Relaxed structures from a DFT study of TiCp adsorbed on Si-terminated TiSi(210) (axes b < c < a)

They can include metastable forms and reference structures, such as a clean host or a free molecule. Learned potentials proposed many of the starting structures, and made any amorphous part.

A slab (C5H5Si32Ti33, net moment 1 μB), relaxed in rev-vdW-DF2 with the first 36 atoms held:
75
Lattice="10.9641 0 0 -4.5495 8.8918 0 0 0 25" pbc="T T F"
Si -0.157 1.901 6
Si 4.657 3.206 6
Si -2.432 6.347 6
Si 2.382 7.652 6
Ti 2.087 3.151 6.142
Ti 6.984 4.295 6.142
Ti -0.188 7.597 6.142
Ti 4.709 8.741 6.142
Ti 1.447 0.019 6.636
Ti 6.344 1.162 6.636
Ti -0.828 4.465 6.636
Ti 4.069 5.608 6.636
Si 3.774 1.107 6.778
Si 8.588 2.413 6.778
Si 1.499 5.553 6.778
Si 6.313 6.859 6.778
Si 8.401 0.67 8.426
Si 2.251 1.975 8.426
Si 6.126 5.116 8.426
Si -0.024 6.421 8.426
Ti -0.319 1.92 8.568
Ti 4.578 3.064 8.568
Ti -2.594 6.366 8.568
Ti 2.303 7.51 8.568
Ti 7.73 3.234 9.062
Ti 1.663 4.377 9.062
Ti 5.455 7.68 9.062
Ti -0.612 8.823 9.062
Si 6.182 1.181 9.204
Si -0.907 4.322 9.204
Si 3.907 5.627 9.204
Si -3.182 8.768 9.204
Si -0.155 0.744 10.852
Si 3.72 3.885 10.852
Si -2.43 5.19 10.852
Si 1.445 8.331 10.852
Ti 8.227 0.691 11.043
Ti 2.151 1.843 11.039
Ti 5.958 5.138 11.047
Ti -0.079 6.248 10.991
Ti 5.325 2.01 11.523
Ti -0.741 3.143 11.505
Ti 3.049 6.437 11.509
Ti -3.039 7.597 11.51
Si 7.622 3.131 11.628
Si 5.345 7.578 11.632
Si -0.763 8.834 11.561
Si 1.521 4.353 11.687
Si -1.016 7.112 13.176
Ti -0.194 0.608 13.364
Ti 3.615 3.887 13.365
Ti -2.488 5.044 13.381
Ti 1.271 8.301 13.368
Si 6.18 3.896 13.546
Si 3.904 8.347 13.523
Si 1.324 2.719 13.563
Ti 2.945 0.769 13.748
Ti 7.862 1.888 13.767
Ti 5.611 6.346 13.773
Ti 0.616 5.331 13.891
Si 5.229 1.778 14.232
Si -0.931 3.131 14.165
Si 3.004 6.244 14.157
Si -3.13 7.606 14.297
Ti -0.655 7.526 15.539
H 0.845 4.832 16.098
C 0.31 5.698 16.534
H -1.79 4.93 16.727
C -1.053 5.689 16.978
H 1.982 7.133 16.973
C 0.939 6.855 17.104
C -1.274 6.856 17.74
C -0.045 7.575 17.822
H -2.224 7.165 18.17
H 0.104 8.524 18.333

A slab (C5H5Si32Ti33, net moment 1.3 μB), relaxed in rev-vdW-DF2 with the first 36 atoms held:
75
Lattice="10.9641 0 0 -4.5495 8.8918 0 0 0 25" pbc="T T F"
Si -0.157 1.901 6
Si 4.657 3.206 6
Si -2.432 6.347 6
Si 2.382 7.652 6
Ti 2.087 3.151 6.142
Ti 6.984 4.295 6.142
Ti -0.188 7.597 6.142
Ti 4.709 8.741 6.142
Ti 1.447 0.019 6.636
Ti 6.344 1.162 6.636
Ti -0.828 4.465 6.636
Ti 4.069 5.608 6.636
Si 3.774 1.107 6.778
Si 8.588 2.413 6.778
Si 1.499 5.553 6.778
Si 6.313 6.859 6.778
Si 8.401 0.67 8.426
Si 2.251 1.975 8.426
Si 6.126 5.116 8.426
Si -0.024 6.421 8.426
Ti -0.319 1.92 8.568
Ti 4.578 3.064 8.568
Ti -2.594 6.366 8.568
Ti 2.303 7.51 8.568
Ti 7.73 3.234 9.062
Ti 1.663 4.377 9.062
Ti 5.455 7.68 9.062
Ti -0.612 8.823 9.062
Si 6.182 1.181 9.204
Si -0.907 4.322 9.204
Si 3.907 5.627 9.204
Si -3.182 8.768 9.204
Si -0.155 0.744 10.852
Si 3.72 3.885 10.852
Si -2.43 5.19 10.852
Si 1.445 8.331 10.852
Ti 8.23 0.683 11.049
Ti 2.173 1.816 11.035
Ti 5.955 5.148 11.011
Ti -0.102 6.27 11.045
Ti 5.324 1.989 11.53
Ti -0.749 3.139 11.503
Ti 3.045 6.442 11.529
Ti -3.018 7.593 11.511
Si 7.642 3.117 11.61
Si 1.508 4.347 11.617
Si 5.346 7.579 11.639
Si -0.749 8.791 11.641
Ti 3.547 3.865 13.298
Si 6.146 3.913 13.329
Ti -0.222 0.628 13.356
Ti -2.513 5.083 13.361
Ti 1.317 8.372 13.383
Si 1.273 2.705 13.5
Si -0.957 7.164 13.531
Si 3.907 8.352 13.554
Ti 2.939 0.837 13.785
Ti 7.845 1.906 13.778
Ti 0.684 5.255 13.787
Ti 5.619 6.341 13.789
Si -0.953 3.188 14.191
Si 3.018 6.213 14.247
Si -3.19 7.655 14.186
Si 5.244 1.878 14.288
Ti 4.988 4.308 15.588
H 7.683 5.047 16.828
H 5.798 6.979 16.873
C 6.649 4.919 17.141
C 5.65 5.934 17.139
C 6.057 3.711 17.603
C 4.439 5.346 17.611
H 6.558 2.752 17.706
H 3.483 5.855 17.712
C 4.69 3.977 17.895
H 3.961 3.252 18.251

A slab (C5H5Si32Ti33, net moment 1.1 μB), relaxed in rev-vdW-DF2 with the first 36 atoms held:
75
Lattice="10.9641 0 0 -4.5495 8.8918 0 0 0 25" pbc="T T F"
Si -0.157 1.901 6
Si 4.657 3.206 6
Si -2.432 6.347 6
Si 2.382 7.652 6
Ti 2.087 3.151 6.142
Ti 6.984 4.295 6.142
Ti -0.188 7.597 6.142
Ti 4.709 8.741 6.142
Ti 1.447 0.019 6.636
Ti 6.344 1.162 6.636
Ti -0.828 4.465 6.636
Ti 4.069 5.608 6.636
Si 3.774 1.107 6.778
Si 8.588 2.413 6.778
Si 1.499 5.553 6.778
Si 6.313 6.859 6.778
Si 8.401 0.67 8.426
Si 2.251 1.975 8.426
Si 6.126 5.116 8.426
Si -0.024 6.421 8.426
Ti -0.319 1.92 8.568
Ti 4.578 3.064 8.568
Ti -2.594 6.366 8.568
Ti 2.303 7.51 8.568
Ti 7.73 3.234 9.062
Ti 1.663 4.377 9.062
Ti 5.455 7.68 9.062
Ti -0.612 8.823 9.062
Si 6.182 1.181 9.204
Si -0.907 4.322 9.204
Si 3.907 5.627 9.204
Si -3.182 8.768 9.204
Si -0.155 0.744 10.852
Si 3.72 3.885 10.852
Si -2.43 5.19 10.852
Si 1.445 8.331 10.852
Ti 8.233 0.692 11.047
Ti 2.196 1.803 10.991
Ti 5.952 5.137 11.043
Ti -0.124 6.29 11.039
Ti 5.324 1.991 11.509
Ti -0.765 3.152 11.509
Ti 3.05 6.456 11.523
Ti -3.016 7.59 11.506
Si 7.619 3.133 11.633
Si 1.512 4.388 11.56
Si 5.347 7.577 11.628
Si -0.754 8.8 11.688
Si 1.258 2.667 13.177
Ti -0.214 0.599 13.381
Ti 3.546 3.856 13.368
Ti -2.47 5.055 13.364
Ti 1.339 8.334 13.366
Si 6.178 3.901 13.524
Si 3.905 8.342 13.546
Si -0.952 7.167 13.563
Ti 0.669 5.217 13.746
Ti 7.886 1.901 13.774
Ti 5.587 6.335 13.768
Ti 2.891 0.887 13.891
Si 5.278 1.799 14.158
Si 2.954 6.223 14.233
Si -3.207 7.58 14.167
Si -0.856 3.162 14.297
Ti 1.62 3.094 15.537
H 3.108 0.399 16.112
C 2.579 1.269 16.545
H 0.475 0.512 16.741
C 1.216 1.268 16.987
H 4.256 2.701 16.974
C 3.212 2.428 17.107
C 0.998 2.442 17.742
C 2.23 3.157 17.819
H 0.049 2.757 18.169
H 2.382 4.109 18.323

A slab (C5H5Si32Ti33, net moment 1 μB), relaxed in rev-vdW-DF2 with the first 36 atoms held:
75
Lattice="10.9641 0 0 -4.5495 8.8918 0 0 0 25" pbc="T T F"
Si -0.157 1.901 6
Si 4.657 3.206 6
Si -2.432 6.347 6
Si 2.382 7.652 6
Ti 2.087 3.151 6.142
Ti 6.984 4.295 6.142
Ti -0.188 7.597 6.142
Ti 4.709 8.741 6.142
Ti 1.447 0.019 6.636
Ti 6.344 1.162 6.636
Ti -0.828 4.465 6.636
Ti 4.069 5.608 6.636
Si 3.774 1.107 6.778
Si 8.588 2.413 6.778
Si 1.499 5.553 6.778
Si 6.313 6.859 6.778
Si 8.401 0.67 8.426
Si 2.251 1.975 8.426
Si 6.126 5.116 8.426
Si -0.024 6.421 8.426
Ti -0.319 1.92 8.568
Ti 4.578 3.064 8.568
Ti -2.594 6.366 8.568
Ti 2.303 7.51 8.568
Ti 7.73 3.234 9.062
Ti 1.663 4.377 9.062
Ti 5.455 7.68 9.062
Ti -0.612 8.823 9.062
Si 6.182 1.181 9.204
Si -0.907 4.322 9.204
Si 3.907 5.627 9.204
Si -3.182 8.768 9.204
Si -0.155 0.744 10.852
Si 3.72 3.885 10.852
Si -2.43 5.19 10.852
Si 1.445 8.331 10.852
Ti 8.229 0.724 10.992
Ti 2.169 1.82 11.044
Ti 5.961 5.109 11.038
Ti -0.102 6.27 11.048
Ti 5.324 2.001 11.508
Ti -0.751 3.149 11.505
Ti 3.039 6.425 11.51
Ti -3.011 7.586 11.522
Si 1.516 4.343 11.631
Si 5.376 7.548 11.56
Si -0.758 8.793 11.629
Si 7.63 3.13 11.687
Si 3.832 8.349 13.177
Ti -0.283 0.622 13.366
Ti 3.587 3.933 13.364
Ti -2.493 5.105 13.365
Ti 1.293 8.368 13.383
Si 1.297 2.728 13.525
Si -0.981 7.178 13.546
Si 6.188 3.923 13.56
Ti 5.554 6.377 13.745
Ti 2.924 0.823 13.77
Ti 0.673 5.281 13.774
Ti 7.895 1.822 13.889
Si 5.202 1.856 14.168
Si -0.936 3.231 14.154
Si -3.259 7.648 14.232
Si 2.996 6.346 14.295
Ti 4.392 8.391 15.536
H 7.635 2.288 16.105
C 8.028 1.348 16.541
H 6.178 0.092 16.738
C 7.226 0.247 16.984
H -0.793 1.864 16.968
C 9.337 1.181 17.102
C 3.498 8.274 17.741
C 4.8 8.851 17.816
H 3.195 7.322 18.17
H 5.66 8.415 18.321

A slab (C5H5Si32Ti33, net moment 1.3 μB), relaxed in rev-vdW-DF2 with the first 36 atoms held:
75
Lattice="10.9641 0 0 -4.5495 8.8918 0 0 0 25" pbc="T T F"
Si -0.157 1.901 6
Si 4.657 3.206 6
Si -2.432 6.347 6
Si 2.382 7.652 6
Ti 2.087 3.151 6.142
Ti 6.984 4.295 6.142
Ti -0.188 7.597 6.142
Ti 4.709 8.741 6.142
Ti 1.447 0.019 6.636
Ti 6.344 1.162 6.636
Ti -0.828 4.465 6.636
Ti 4.069 5.608 6.636
Si 3.774 1.107 6.778
Si 8.588 2.413 6.778
Si 1.499 5.553 6.778
Si 6.313 6.859 6.778
Si 8.401 0.67 8.426
Si 2.251 1.975 8.426
Si 6.126 5.116 8.426
Si -0.024 6.421 8.426
Ti -0.319 1.92 8.568
Ti 4.578 3.064 8.568
Ti -2.594 6.366 8.568
Ti 2.303 7.51 8.568
Ti 7.73 3.234 9.062
Ti 1.663 4.377 9.062
Ti 5.455 7.68 9.062
Ti -0.612 8.823 9.062
Si 6.182 1.181 9.204
Si -0.907 4.322 9.204
Si 3.907 5.627 9.204
Si -3.182 8.768 9.204
Si -0.155 0.744 10.852
Si 3.72 3.885 10.852
Si -2.43 5.19 10.852
Si 1.445 8.331 10.852
Ti 8.23 0.682 11.049
Ti 2.173 1.816 11.035
Ti 5.955 5.149 11.01
Ti -0.102 6.27 11.046
Ti 5.324 1.989 11.529
Ti -0.748 3.14 11.503
Ti 3.045 6.442 11.529
Ti -3.018 7.593 11.511
Si 7.643 3.116 11.609
Si 1.508 4.347 11.618
Si 5.346 7.58 11.639
Si -0.749 8.791 11.641
Ti 3.548 3.866 13.3
Si 6.145 3.911 13.323
Ti -0.222 0.628 13.356
Ti -2.514 5.083 13.361
Ti 1.317 8.371 13.383
Si 1.274 2.705 13.5
Si -0.958 7.163 13.531
Si 3.907 8.351 13.555
Ti 2.938 0.836 13.785
Ti 7.844 1.906 13.777
Ti 0.684 5.255 13.787
Ti 5.619 6.339 13.787
Si -0.953 3.188 14.191
Si 3.019 6.213 14.249
Si -3.191 7.655 14.186
Si 5.244 1.876 14.286
Ti 5.012 4.299 15.588
H 7.708 5.075 16.807
H 5.785 6.967 16.898
C 6.68 4.922 17.129
C 5.662 5.916 17.154
C 6.118 3.695 17.581
C 4.468 5.297 17.631
H 6.64 2.745 17.665
H 3.503 5.785 17.75
C 4.751 3.93 17.893
H 4.041 3.185 18.248
